Relaxed structures: GaAs0.875Sb0.125/Al0.1875Ga0.8125As on GaAs(001)

Each layer is strained to the substrate's lattice, and an alloy is one quasirandom cell.

A superlattice of the two layers (Al4As45Ga44Sb3), relaxed in r2SCAN:
96
Lattice="7.9917 0 0 0 7.9917 0 0 0 34.2483" pbc="T T T"
Ga 0.089 3.998 0.68
Ga 3.903 4 0.673
Ga 0.004 7.99 0.768
Ga 3.992 7.987 0.76
As 2 4.001 2.183
Sb 5.988 4.005 2.178
As 2.003 7.988 2.189
As 5.99 7.99 2.191
Ga 2.008 1.996 3.602
Ga 1.999 5.998 3.621
Ga 5.983 1.919 3.678
Ga 5.993 6.082 3.7
As 0.016 1.985 5.028
As 3.98 1.984 5.074
As 0.017 6.01 5.075
As 3.98 6.01 5.082
Ga 0.014 0.027 6.469
Ga 3.983 0.002 6.507
Ga 0.002 3.972 6.452
Ga 3.998 3.995 6.488
As 1.98 0.023 7.893
As 6.014 0.019 7.895
As 1.981 3.977 7.894
As 6.014 3.976 7.894
Ga 1.994 1.984 9.341
Ga 1.92 6.009 9.255
Ga 6.087 5.992 9.279
Ga 5.998 1.997 9.359
As 0.014 1.983 10.774
As 3.981 1.97 10.777
As 0.022 6.013 10.767
Sb 3.988 6.003 10.782
Ga 0.004 0.005 12.236
Ga 3.896 3.892 12.244
Ga 0.075 3.996 12.156
Ga 3.997 0.083 12.327
As 1.978 0.019 13.703
As 6.018 0.027 13.713
As 1.966 3.976 13.701
Sb 6.005 3.982 13.707
Ga 1.971 1.995 15.147
Ga 1.997 5.996 15.109
Ga 6.023 1.918 15.238
Ga 5.993 6.087 15.194
As 0.025 1.976 16.63
As 3.976 1.979 16.576
As 0.021 6.014 16.576
As 3.975 6.015 16.571
Ga 3.966 0 18.014
Ga 0.001 4.007 17.991
Ga 3.994 3.997 17.973
Al 0.022 7.977 18.031
As 2.003 4 19.405
As 5.988 4 19.399
As 5.987 7.986 19.404
As 1.999 7.987 19.452
Ga 2.001 2.008 20.834
Ga 5.989 1.998 20.817
Ga 2.004 5.983 20.843
Ga 5.986 5.992 20.826
As 3.999 2.002 22.245
As 7.987 2.001 22.241
As 7.987 5.99 22.244
As 3.999 5.989 22.254
Al 7.991 0 23.649
Ga 3.996 0.001 23.662
Ga 3.998 3.993 23.667
Al 7.989 3.995 23.653
As 1.994 0 25.071
As 5.998 0 25.071
As 1.994 3.994 25.07
As 5.997 3.994 25.069
Ga 2 2 26.489
Ga 5.991 2.002 26.485
Ga 2.001 5.991 26.488
Ga 5.99 5.989 26.484
As 3.999 2.002 27.902
As 7.988 1.999 27.901
As 3.999 5.99 27.902
As 7.988 5.991 27.899
Ga 4.005 0.001 29.308
Ga 0 3.996 29.318
Ga 3.996 3.995 29.324
Al 7.978 7.991 29.304
As 1.994 0.001 30.687
As 5.995 0 30.737
As 1.997 3.996 30.738
As 5.995 3.996 30.743
Ga 1.998 1.971 32.123
Ga 2 6.022 32.12
Ga 5.993 1.998 32.161
Ga 5.994 5.995 32.16
As 0.02 1.977 33.558
As 3.976 1.978 33.556
As 0.021 6.016 33.555
As 3.976 6.014 33.551
